Relaxed structures from a DFT study of one added water molecule (whole or as two hydroxyls) in amorphous In-Ga-Zn oxide (In:Ga:Zn = 10:1:1)

They can include metastable forms and reference structures, such as a clean host or a free molecule. Learned potentials proposed many of the starting structures, and made any amorphous part.

A periodic cell (Ga6H2In60O106Zn6), relaxed in r2SCAN:
180
Lattice="13.3122 0 0 0 13.3122 0 0 0 13.3122" pbc="T T T"
In 12.044 8.829 0.242
In 2.228 2.706 0.422
O 2.958 0.655 0.54
Zn 7.13 5.933 0.482
O 9.973 8.157 0.703
In 10.024 3.661 0.814
Zn 4.761 10.867 0.786
O 6.443 4.061 0.875
O 9.089 5.561 0.87
O 5.797 9.216 0.911
O 1.159 11.669 0.856
In 7.468 12.445 0.889
O 3.655 4.092 1.05
In 7.994 8.842 0.992
O 6.197 0.914 1.061
O 11.024 1.722 1.143
In 2.719 6.09 1.081
O 3.338 8.098 1.082
Zn 12.957 1.94 1.28
Ga 7.32 2.457 1.341
In 12.387 12.197 1.27
In 1.891 9.681 1.405
O 11.827 4.686 1.534
O 12.453 7.487 1.836
O 12.015 10.283 1.84
O 8.184 10.687 1.757
In 10.673 6.538 1.966
O 3.446 10.998 2.125
O 0.255 0.329 2.289
O 1.223 2.808 2.304
O 7.104 7.254 2.262
In 5.02 7.939 2.43
In 2.251 12.819 2.38
O 8.852 2.909 2.48
In 5.247 4.292 2.693
O 1.421 5.808 2.725
O 8.155 13.306 2.704
O 4.176 6.118 2.907
In 9.938 1.105 2.98
O 6.356 2.524 3.088
O 5.867 11.839 3.084
O 11.123 12.674 3.087
In 13.128 4.178 3.197
In 5.699 0.582 3.28
O 1.476 9.108 3.376
O 3.596 0.672 3.508
In 0.233 7.487 3.561
Ga 7.84 6.406 3.711
In 7.918 11.339 3.748
O 9.665 6.356 3.751
In 11.381 10.508 3.81
O 11.844 2.454 3.921
O 6.878 4.896 4.135
Ga 2.735 5.364 4.07
In 4.298 10.912 4.123
In 2.396 2.367 4.192
O 3.843 3.858 4.163
O 4.673 8.853 4.249
In 12.705 0.378 4.284
O 12.478 5.859 4.443
O 9.492 9.975 4.365
O 2.332 11.651 4.451
In 7.864 2.982 4.569
O 1.273 4.086 4.788
H 6.182 9.224 4.818
O 12.38 8.88 4.855
O 9.312 1.454 5.001
O 12.822 11.622 4.972
O 1.186 0.933 5.062
O 6.892 9.851 5.085
In 1.006 10.109 5.198
O 6.205 1.045 5.342
O 2.316 6.629 5.323
O 7.467 7.164 5.354
In 10.669 5.679 5.486
H 6.735 0.207 5.564
O 7.674 12.287 5.578
O 9.43 4.031 5.838
In 11.081 2.543 5.946
In 8.668 8.769 5.851
In 2.797 13.15 5.855
In 3.952 7.906 5.991
O 4.645 11.747 6.1
O 11.796 0.587 6.228
O 3.318 1.814 6.237
In 0.598 5.482 6.211
In 6.636 5.538 6.361
O 6.931 3.414 6.546
O 2.53 9.365 6.502
In 9.238 13.251 6.552
O 11.995 4.386 6.724
O 4.754 6.154 6.722
O 10.146 7.356 6.675
In 5.243 2.222 6.87
In 11.918 8.597 6.963
In 6.604 10.949 7
O 10.407 11.594 7.035
O 0.219 7.33 7.059
In 12.441 12.019 7.092
O 0.112 10.142 7.264
O 5.04 9.137 7.523
Zn 2.278 2.794 7.593
O 9.848 1.673 7.735
O 8.112 9.582 7.662
O 2.196 12.356 7.717
In 3.657 10.811 7.771
In 8.646 3.407 7.908
O 1.396 4.484 7.857
Zn 3.381 5.311 7.878
O 4.178 3.604 8.103
O 7.921 5.486 8.085
O 7.876 12.486 8.145
In 1.439 8.555 8.223
O 5.502 1.323 8.733
In 9.724 6.439 8.667
O 11.148 9.375 8.749
In 9.537 10.716 8.718
O 2.828 6.886 8.817
In 12.458 4.527 8.859
O 11.756 6.531 9.006
O 5.372 11.629 8.987
O 12.68 12.832 9.046
O 10.224 4.312 9.148
Ga 6.471 13.164 9.114
In 11.17 1.066 9.297
O 2.292 1.837 9.282
O 12.661 2.504 9.395
In 4.515 8.12 9.407
O 2.948 9.724 9.429
In 1.498 13.163 9.494
O 6.347 7.16 9.705
O 7.8 3.167 9.847
In 4.237 2.587 10.014
In 6.848 5.163 10.005
O 10.262 12.41 10.123
O 0.629 8.109 10.174
O 9.464 7.64 10.361
In 11.78 8.146 10.384
O 8.329 10.495 10.476
O 4.956 4.616 10.575
O 0.364 4.773 10.624
In 7.557 8.584 10.635
O 7.223 0.05 10.793
Ga 9.605 3.744 10.841
In 1.782 6.329 10.754
O 10.025 1.863 10.882
In 0.933 2.655 10.858
O 0.997 11.352 10.851
O 5.565 9.313 11.04
In 4.792 11.233 11.022
In 12.193 11.669 10.958
Ga 8.631 12.188 11.073
O 3.711 13.035 11.156
O 3.261 7.724 11.317
O 0.884 0.622 11.357
Zn 7.462 1.947 11.354
O 8.408 5.132 11.416
In 1.831 9.45 11.37
O 11.651 9.806 11.685
O 5.546 2.252 11.792
O 2.93 3.088 11.755
O 10.823 4.212 12.223
O 11.736 6.929 12.244
In 9.605 6.638 12.314
In 1.991 12.51 12.428
O 3.338 10.556 12.504
In 4.858 4.207 12.603
O 7.634 7.681 12.592
In 10.281 0.887 12.683
In 12.767 5.03 12.715
In 4.778 8.149 12.66
O 11.882 12.839 12.694
In 4.831 0.59 12.782
O 1.45 5.788 12.812
O 8.992 12.566 12.818
O 5.795 11.963 12.901
O 0.244 2.965 12.986
O 8.487 2.249 13.124
O 0.801 8.975 13.133
O 5.191 6.227 13.307

A periodic cell (Ga6H2In60O106Zn6), relaxed in HSE06:
180
Lattice="13.3122 0 0 0 13.3122 0 0 0 13.3122" pbc="T T T"
In 12.033 8.837 0.237
In 2.23 2.719 0.413
O 2.951 0.677 0.538
Zn 7.14 5.92 0.487
O 9.966 8.158 0.712
In 10.026 3.651 0.807
O 9.096 5.552 0.839
Zn 4.764 10.84 0.801
O 6.426 4.046 0.896
O 5.775 9.176 0.917
O 1.176 11.682 0.861
In 7.48 12.449 0.88
O 3.633 4.127 1.024
In 7.985 8.83 0.998
O 6.203 0.907 1.08
O 11.019 1.715 1.134
In 2.665 6.086 1.094
O 3.325 8.068 1.093
Zn 12.955 1.953 1.28
Ga 7.324 2.449 1.347
In 12.408 12.206 1.276
In 1.901 9.684 1.405
O 11.822 4.681 1.539
O 12.424 7.49 1.82
O 11.991 10.303 1.827
O 8.123 10.673 1.752
In 10.661 6.525 1.94
O 3.443 10.996 2.139
O 0.269 0.333 2.287
O 1.214 2.835 2.293
O 7.106 7.247 2.27
In 5.011 7.92 2.438
In 2.261 12.829 2.373
O 8.859 2.898 2.473
In 5.249 4.283 2.699
O 8.194 13.281 2.678
O 1.416 5.851 2.76
O 4.182 6.104 2.903
In 9.944 1.1 2.979
O 6.373 2.519 3.106
O 5.856 11.862 3.121
O 11.15 12.694 3.087
In 13.124 4.188 3.204
In 5.681 0.595 3.292
O 1.438 9.119 3.37
O 3.59 0.693 3.472
In 0.18 7.515 3.538
O 9.675 6.32 3.728
Ga 7.853 6.395 3.71
In 7.915 11.344 3.735
In 11.386 10.526 3.8
O 11.852 2.457 3.924
O 3.827 3.847 4.13
O 6.885 4.893 4.142
Ga 2.739 5.367 4.076
In 4.301 10.911 4.136
In 2.389 2.368 4.182
In 12.718 0.387 4.284
O 4.675 8.851 4.251
O 12.484 5.872 4.448
O 9.505 10.004 4.372
O 2.355 11.653 4.479
In 7.881 2.995 4.57
O 1.27 4.09 4.775
O 12.37 8.895 4.847
H 6.183 9.233 4.798
O 1.212 0.917 5.032
O 9.313 1.455 4.999
O 12.821 11.625 4.97
O 6.901 9.843 5.065
In 1.011 10.119 5.202
O 6.161 1.036 5.359
O 2.393 6.565 5.404
O 7.516 7.147 5.357
In 10.671 5.674 5.478
O 7.675 12.295 5.549
H 6.695 0.212 5.569
O 9.44 4.027 5.837
In 8.679 8.774 5.831
In 11.086 2.537 5.939
In 2.792 13.151 5.879
In 3.977 7.915 6.012
O 4.657 11.717 6.122
O 11.863 0.62 6.233
O 3.324 1.806 6.238
In 0.6 5.483 6.202
In 6.668 5.538 6.37
O 2.528 9.356 6.504
O 6.941 3.41 6.553
In 9.182 13.27 6.568
O 11.993 4.383 6.711
O 10.161 7.35 6.662
O 4.815 6.185 6.755
In 5.24 2.231 6.89
In 11.933 8.589 6.947
O 0.228 7.333 7.048
In 6.614 10.974 6.962
O 10.389 11.668 7.077
In 12.422 12.028 7.082
O 0.101 10.153 7.245
O 5.027 9.129 7.549
Zn 2.281 2.792 7.607
O 8.126 9.626 7.61
O 9.851 1.668 7.731
O 2.228 12.362 7.742
O 1.376 4.48 7.838
Zn 3.38 5.329 7.833
In 3.664 10.799 7.794
In 8.659 3.406 7.915
O 4.157 3.608 8.102
O 7.942 5.483 8.093
O 7.794 12.509 8.109
In 1.446 8.543 8.218
In 9.745 6.43 8.664
O 11.143 9.351 8.719
In 9.55 10.695 8.711
O 5.484 1.34 8.752
In 12.474 4.516 8.844
O 2.826 6.876 8.835
O 11.764 6.515 9.012
O 5.327 11.632 9.041
O 12.676 12.829 9.043
O 10.239 4.304 9.14
Ga 6.419 13.158 9.129
In 11.179 1.066 9.289
O 2.29 1.83 9.295
O 12.664 2.504 9.4
In 4.505 8.111 9.421
O 2.924 9.7 9.423
In 1.478 13.166 9.492
O 6.343 7.163 9.721
O 7.832 3.173 9.858
In 4.231 2.606 10.02
In 6.881 5.177 10.015
O 10.266 12.389 10.118
O 0.623 8.115 10.17
O 9.453 7.647 10.331
In 11.779 8.141 10.369
O 8.321 10.493 10.442
O 5.016 4.583 10.583
O 0.372 4.77 10.616
In 7.546 8.588 10.638
O 7.227 0.046 10.778
Ga 9.628 3.733 10.834
In 1.757 6.342 10.758
O 10.053 1.846 10.882
In 0.936 2.652 10.857
O 0.987 11.356 10.866
In 12.189 11.668 10.971
O 5.549 9.299 11.059
In 4.787 11.221 11.062
Ga 8.63 12.183 11.05
O 3.714 13.013 11.211
Zn 7.441 1.945 11.349
O 3.238 7.719 11.327
O 0.89 0.621 11.351
O 8.452 5.145 11.394
In 1.818 9.453 11.373
O 2.925 3.111 11.745
O 11.66 9.793 11.668
O 5.527 2.238 11.814
O 10.842 4.165 12.228
O 11.713 6.924 12.231
In 9.596 6.667 12.298
In 1.988 12.517 12.428
O 3.331 10.53 12.514
In 4.861 4.209 12.604
O 7.667 7.711 12.582
In 10.276 0.879 12.682
In 12.753 5.019 12.693
In 4.752 8.13 12.665
O 11.868 12.822 12.705
In 4.828 0.585 12.809
O 1.409 5.813 12.817
O 8.979 12.569 12.796
O 5.789 11.963 12.929
O 0.259 2.969 12.978
O 8.485 2.248 13.123
O 0.79 9.006 13.145
O 5.245 6.221 13.258

A periodic cell (Ga6H2In60O106Zn6), relaxed in r2SCAN:
180
Lattice="13.3122 0 0 0 13.3122 0 0 0 13.3122" pbc="T T T"
O 5.121 6.293 0.069
In 12.098 8.761 0.285
In 2.235 2.801 0.43
Zn 7.122 6.004 0.511
O 2.907 0.739 0.599
In 10.019 3.645 0.797
O 10.047 8.072 0.782
O 6.46 4.132 0.876
O 9.106 5.535 0.892
In 8.098 8.907 0.913
O 5.846 9.288 0.942
Zn 4.767 10.923 0.858
In 7.394 12.552 0.854
O 1.162 11.709 0.95
O 6.196 0.983 1.053
O 10.985 1.7 1.079
O 3.679 4.151 1.111
Zn 12.928 1.977 1.212
In 2.764 6.158 1.179
O 3.371 8.174 1.199
In 12.361 12.181 1.257
Ga 7.311 2.508 1.351
In 1.918 9.744 1.472
O 11.856 4.627 1.568
O 8.238 10.798 1.627
O 12.514 7.363 1.808
O 12.015 10.254 1.838
In 10.693 6.463 2.014
O 0.137 0.392 2.183
O 7.159 7.302 2.23
O 3.444 11.104 2.183
O 1.269 2.854 2.316
O 8.858 2.917 2.479
In 5.11 8.025 2.501
In 2.209 12.945 2.525
O 8.15 0.04 2.724
In 5.303 4.36 2.717
O 1.527 5.903 2.908
In 9.968 1.15 2.956
O 4.258 6.196 3.03
O 6.367 2.573 3.086
O 5.956 11.829 3.104
O 11.071 12.647 3.09
In 13.17 4.151 3.239
O 1.462 9.09 3.44
In 5.901 0.586 3.518
O 3.801 0.631 3.598
In 0.157 7.518 3.581
In 8.026 11.366 3.589
Ga 7.865 6.48 3.699
O 9.686 6.37 3.804
In 11.368 10.513 3.801
O 11.822 2.43 3.924
In 2.527 2.393 4.148
O 9.434 9.817 4.137
O 3.953 3.882 4.237
O 6.927 4.974 4.194
Ga 2.841 5.391 4.194
In 4.346 10.991 4.152
In 12.704 0.398 4.251
O 4.884 8.99 4.318
O 1.396 0.706 4.503
O 12.494 5.832 4.458
O 2.362 11.568 4.549
In 7.805 2.959 4.664
O 1.321 4.044 4.831
O 12.301 8.887 4.864
O 9.364 1.373 4.986
O 12.79 11.634 4.96
O 7.426 7.384 5.268
In 1.004 10.104 5.256
O 6.533 1.234 5.471
In 10.666 5.62 5.508
O 7.686 11.615 5.564
O 9.412 3.971 5.83
O 2.699 6.339 5.756
In 8.817 8.796 5.803
In 2.817 13.157 5.849
In 11.071 2.457 5.989
In 4.177 8.034 6.026
O 3.208 1.842 6.24
In 0.576 5.419 6.228
O 4.639 11.798 6.159
O 12.279 0.769 6.314
In 6.747 5.69 6.37
In 8.723 13.294 6.414
O 2.587 9.325 6.542
O 6.887 3.599 6.647
O 11.953 4.361 6.714
O 10.177 7.35 6.662
In 5.206 2.336 6.773
O 0.341 7.372 6.878
In 11.972 8.538 7.01
O 10.302 11.912 7.003
O 5.058 6.505 7.087
In 12.399 12.076 7.07
In 6.518 10.912 7.211
O 0.103 10.162 7.254
Zn 2.223 2.874 7.63
Zn 3.417 5.487 7.599
O 5.115 9.312 7.601
O 8.162 9.571 7.552
O 9.797 1.661 7.673
O 2.127 12.421 7.722
In 3.571 10.87 7.811
In 8.656 3.453 7.914
O 1.203 4.474 7.948
O 4.056 3.736 7.986
O 7.572 12.642 8.024
O 8.008 5.582 8.093
In 1.509 8.474 8.23
In 9.565 10.781 8.589
O 5.334 1.491 8.692
In 9.755 6.511 8.713
O 11.159 9.445 8.732
In 12.468 4.533 8.868
O 11.816 6.628 8.889
O 2.857 6.861 8.871
Ga 6.231 0.001 9.091
O 5.203 11.746 9.06
O 12.647 12.816 9.078
In 11.12 1.059 9.229
O 10.26 4.372 9.16
O 2.255 1.903 9.325
O 12.6 2.507 9.45
In 4.575 8.103 9.448
O 2.964 9.7 9.447
In 1.48 13.214 9.536
O 7.787 3.233 9.832
O 6.456 7.278 9.781
In 4.181 2.781 9.975
In 6.89 5.261 9.995
O 8.04 10.676 10.073
O 10.187 12.413 10.073
O 0.644 8.113 10.183
O 9.533 7.728 10.418
In 11.812 8.16 10.377
O 4.989 4.722 10.576
O 7.106 0.183 10.707
O 0.336 4.821 10.68
O 10 1.875 10.841
Ga 9.636 3.761 10.835
In 1.833 6.305 10.803
In 7.627 8.73 10.763
In 0.886 2.683 10.88
O 0.982 11.363 10.904
In 12.179 11.687 10.925
Ga 8.472 12.277 10.87
O 5.579 9.367 11.113
In 4.741 11.265 11.084
O 3.627 13.057 11.232
O 0.83 0.642 11.4
Zn 7.388 2.05 11.351
O 8.466 5.163 11.382
O 3.274 7.741 11.356
In 1.842 9.459 11.39
O 11.593 9.813 11.71
O 5.474 2.335 11.795
O 2.895 3.239 11.752
H 10.1 9.867 12.118
O 10.845 4.235 12.231
O 11.774 6.95 12.227
In 9.636 6.618 12.35
O 9.144 10.014 12.452
In 1.947 12.547 12.506
In 10.213 0.873 12.627
In 4.849 4.295 12.619
O 7.646 7.614 12.626
O 3.327 10.536 12.568
In 4.752 8.232 12.729
O 8.842 12.597 12.663
O 11.754 12.756 12.684
In 4.769 0.677 12.818
In 12.79 5.067 12.754
H 9.157 10.957 12.753
O 1.483 5.821 12.902
O 5.726 12.037 12.916
O 0.247 3.011 12.995
O 8.46 2.271 13.098
O 0.822 9.025 13.179

A periodic cell (Ga6H2In60O106Zn6), relaxed in HSE06:
180
Lattice="13.3122 0 0 0 13.3122 0 0 0 13.3122" pbc="T T T"
O 5.155 6.301 0.017
In 12.095 8.767 0.283
In 2.236 2.814 0.428
Zn 7.122 6.014 0.509
O 2.902 0.762 0.589
In 10.024 3.644 0.795
O 10.04 8.078 0.784
O 6.446 4.132 0.881
O 9.116 5.535 0.86
In 8.096 8.91 0.909
O 5.828 9.25 0.94
Zn 4.778 10.899 0.864
O 1.181 11.72 0.931
In 7.41 12.563 0.855
O 6.207 0.981 1.058
O 10.994 1.702 1.082
O 3.659 4.183 1.083
Zn 12.935 1.986 1.23
In 2.721 6.157 1.175
O 3.355 8.149 1.203
Ga 7.318 2.513 1.346
In 12.383 12.196 1.262
In 1.927 9.748 1.462
O 11.852 4.635 1.573
O 8.153 10.78 1.655
O 12.482 7.388 1.818
O 11.987 10.281 1.819
In 10.682 6.462 1.994
O 0.171 0.383 2.198
O 7.162 7.293 2.238
O 3.444 11.101 2.184
O 1.244 2.874 2.308
O 8.867 2.909 2.463
In 5.105 8.004 2.496
In 2.22 12.947 2.505
O 8.178 0.029 2.701
In 5.295 4.354 2.714
O 1.519 5.932 2.908
In 9.966 1.157 2.966
O 4.261 6.185 3.015
O 6.377 2.582 3.073
O 11.095 12.673 3.086
In 13.154 4.162 3.243
O 5.934 11.874 3.157
O 1.42 9.12 3.421
In 5.85 0.62 3.514
O 3.757 0.671 3.55
In 0.143 7.531 3.571
In 8.01 11.397 3.6
Ga 7.869 6.455 3.698
O 9.689 6.335 3.784
In 11.373 10.52 3.786
O 11.814 2.424 3.93
In 2.495 2.396 4.158
O 3.914 3.879 4.188
O 6.923 4.963 4.21
Ga 2.832 5.399 4.181
O 9.443 9.87 4.178
In 4.337 10.989 4.158
In 12.707 0.396 4.253
O 4.853 8.984 4.301
O 12.496 5.844 4.463
O 2.368 11.59 4.548
O 1.378 0.726 4.562
In 7.774 2.945 4.689
O 1.306 4.06 4.814
O 12.298 8.893 4.853
O 9.33 1.363 5
O 12.781 11.631 4.953
In 1.009 10.125 5.245
O 7.471 7.361 5.272
O 6.451 1.292 5.442
In 10.664 5.606 5.498
O 7.684 11.671 5.561
O 2.69 6.341 5.745
O 9.406 3.961 5.832
In 8.844 8.777 5.799
In 2.805 13.163 5.866
In 11.055 2.452 5.98
In 4.171 8.047 6.025
O 3.22 1.838 6.244
In 0.572 5.421 6.222
O 4.625 11.789 6.164
O 12.229 0.747 6.299
In 6.772 5.686 6.38
O 2.582 9.327 6.538
In 8.78 13.269 6.452
O 6.894 3.6 6.682
O 11.944 4.351 6.697
O 10.202 7.336 6.655
In 5.202 2.342 6.807
O 0.329 7.359 6.911
O 5.065 6.501 7.022
In 11.986 8.546 6.978
O 10.305 11.887 7.048
In 12.384 12.07 7.062
O 0.098 10.175 7.225
In 6.522 10.928 7.182
O 8.169 9.6 7.509
Zn 2.228 2.87 7.645
Zn 3.437 5.496 7.588
O 5.118 9.323 7.596
O 9.807 1.654 7.685
O 2.151 12.425 7.74
In 3.58 10.868 7.823
In 8.666 3.446 7.924
O 1.184 4.462 7.923
O 4.05 3.736 8.001
O 7.542 12.648 8.007
O 8.026 5.582 8.104
In 1.519 8.462 8.223
In 9.579 10.73 8.61
O 5.343 1.493 8.718
In 9.78 6.486 8.72
O 11.164 9.399 8.705
In 12.479 4.511 8.856
O 11.818 6.584 8.934
O 2.867 6.862 8.87
O 10.272 4.343 9.148
O 5.191 11.744 9.094
O 12.642 12.81 9.072
Ga 6.226 13.301 9.105
In 11.134 1.06 9.236
O 2.263 1.893 9.336
O 12.619 2.497 9.449
O 2.948 9.683 9.429
In 4.56 8.114 9.458
In 1.452 13.221 9.52
O 6.429 7.264 9.769
O 7.824 3.233 9.852
In 4.185 2.778 9.99
In 6.917 5.261 10.002
O 8.073 10.643 10.093
O 10.203 12.384 10.081
O 0.644 8.12 10.175
O 9.523 7.731 10.392
In 11.815 8.15 10.37
O 5.043 4.682 10.584
O 7.133 0.161 10.701
O 0.351 4.813 10.669
In 7.605 8.701 10.742
O 10.037 1.86 10.849
Ga 9.653 3.748 10.831
In 1.805 6.323 10.803
In 0.9 2.683 10.881
O 0.982 11.37 10.914
In 12.183 11.688 10.943
Ga 8.496 12.255 10.881
O 5.57 9.352 11.11
In 4.757 11.259 11.114
Zn 7.377 2.035 11.35
O 8.512 5.186 11.348
O 3.642 13.031 11.286
O 0.837 0.643 11.381
O 3.25 7.738 11.351
In 1.833 9.465 11.388
O 2.899 3.247 11.747
O 11.611 9.802 11.693
O 5.464 2.316 11.815
H 10.104 9.891 12.144
O 10.861 4.196 12.235
O 11.76 6.946 12.225
In 9.635 6.644 12.339
O 9.176 10.061 12.5
In 1.941 12.568 12.495
In 10.225 0.881 12.637
In 4.855 4.299 12.618
O 7.677 7.639 12.612
O 3.351 10.48 12.565
In 12.781 5.051 12.731
In 4.713 8.233 12.727
O 8.852 12.615 12.673
O 11.761 12.756 12.694
In 4.77 0.671 12.845
H 9.205 10.996 12.801
O 1.448 5.841 12.896
O 5.733 12.036 12.941
O 0.264 3.009 12.989
O 8.466 2.279 13.092
O 0.815 9.047 13.183
